Relaxed surfaces of HgSn2As2 (R-3m)

Miller indices refer to the conventional cell with roughly a = 4.1 Å, c = 27.7 Å. A slab's termination, or an adsorbate's site, needn't be the most stable one. Unless it was free, the lattice is the bulk crystal's, which may come from another functional.

A (10-14) slab (10 As, 5 Hg and 10 Sn atoms), relaxed in r2SCAN+rVV10 with the first 9 atoms held:
25
Lattice="4.0216 0 0 0 10.1776 0 0 0 28.9038" pbc="T T F"
As 0 5.025 11.875
Sn 2.011 1.328 12.466
Sn 0 7.261 13.338
As 2.011 3.563 13.929
Hg 0 0 14.452
As 2.011 6.614 14.974
Sn 0 2.917 15.566
Sn 2.011 8.85 16.437
As 0 5.152 17.029
Sn 0 5.354 6.974
As 2.011 1.613 7.433
As 2.011 3.993 8.195
Hg 0 7.787 8.609
Sn 0 0.552 8.844
Sn 2.011 5.775 10.26
As 0 2.175 10.954
Hg 2.011 8.716 11.355
Hg 2.011 1.462 17.549
As 0 8.003 17.949
Sn 2.011 4.403 18.644
Sn 0 9.626 20.06
Hg 0 2.391 20.295
As 2.011 6.184 20.709
As 2.011 8.564 21.47
Sn 0 4.824 21.93

A (0001) slab (4 As, 2 Hg and 4 Sn atoms), relaxed in r2SCAN+rVV10 with the first 4 atoms held:
10
Lattice="4.0216 0 0 -2.0108 3.4828 0 0 0 30.1547" pbc="T T F"
Sn 0 0 12.637
As 2.011 1.161 13.958
As 0 2.322 16.196
Sn 0 0 17.518
As 0 0 7.17
Sn 2.011 1.161 8.442
Hg 0 2.322 10.551
Hg 2.011 1.161 19.603
Sn 0 2.322 21.713
As 0 0 22.984

A (10-11) slab (20 As, 10 Hg and 20 Sn atoms), relaxed in r2SCAN+rVV10 with the first 24 atoms held:
50
Lattice="4.0216 0 0 0 18.2611 0 0 0 31.5525" pbc="T T F"
Sn 2.011 7.651 12.011
Sn 0 16.781 12.011
Sn 2.011 2.809 12.632
Sn 0 11.939 12.632
As 0 6.487 13.331
As 2.011 15.618 13.331
Hg 0 0.886 14.049
Hg 2.011 10.016 14.049
As 2.011 4.415 14.767
As 0 13.545 14.767
Sn 0 8.093 15.466
Sn 2.011 17.224 15.466
Sn 0 3.251 16.087
Sn 2.011 12.382 16.087
As 2.011 6.93 16.785
As 0 16.061 16.785
Hg 2.011 1.328 17.504
Hg 0 10.459 17.504
As 0 4.858 18.222
As 2.011 13.988 18.222
Sn 2.011 8.536 18.92
Sn 0 17.667 18.92
Sn 2.011 3.694 19.541
Sn 0 12.825 19.541
As 2.011 5.175 7.845
As 0 13.783 7.986
Sn 2.011 17.228 8.142
Sn 0 8.563 8.154
Hg 0 1.202 8.403
Sn 0 3.921 9.023
Sn 2.011 12.499 9.2
As 2.011 7.142 9.305
As 0 15.82 9.34
Hg 0 9.966 10.581
Hg 2.011 0.511 10.745
As 0 4.294 11.636
As 2.011 13.427 11.694
As 0 7.051 19.917
As 2.011 16.179 19.858
Hg 2.011 10.833 20.808
Hg 0 1.379 20.972
As 2.011 4.203 22.248
As 0 13.786 22.212
Sn 2.011 17.107 22.352
Sn 0 7.424 22.53
Hg 0 10.143 23.15
Sn 0 2.782 23.399
Sn 2.011 12.377 23.41
As 0 15.823 23.566
As 2.011 6.169 23.708

A (01-12) slab (10 As, 5 Hg and 10 Sn atoms), relaxed in r2SCAN+rVV10 with the first 11 atoms held:
25
Lattice="4.0216 0 0 0 9.3494 0 0 0 30.5796" pbc="T T F"
Hg 2.011 6.755 11.916
Sn 0 4.444 12.522
As 2.011 2.876 13.319
As 0 0.419 13.887
Sn 2.011 8.2 14.684
Hg 0 5.89 15.29
Sn 2.011 3.579 15.896
As 0 2.011 16.692
As 2.011 8.904 17.261
Sn 0 7.335 18.057
Hg 2.011 5.025 18.663
As 0 3.18 7.567
Sn 2.011 1.46 8.091
Hg 0 8.448 8.163
Sn 2.011 6.153 9.129
As 0 4.423 9.675
As 2.011 1.496 10.752
Sn 0 9.191 11.26
Sn 0 2.588 19.32
As 2.011 0.934 19.828
As 0 7.356 20.904
Sn 2.011 5.626 21.45
Hg 0 3.331 22.417
Sn 2.011 0.97 22.488
As 0 8.6 23.013
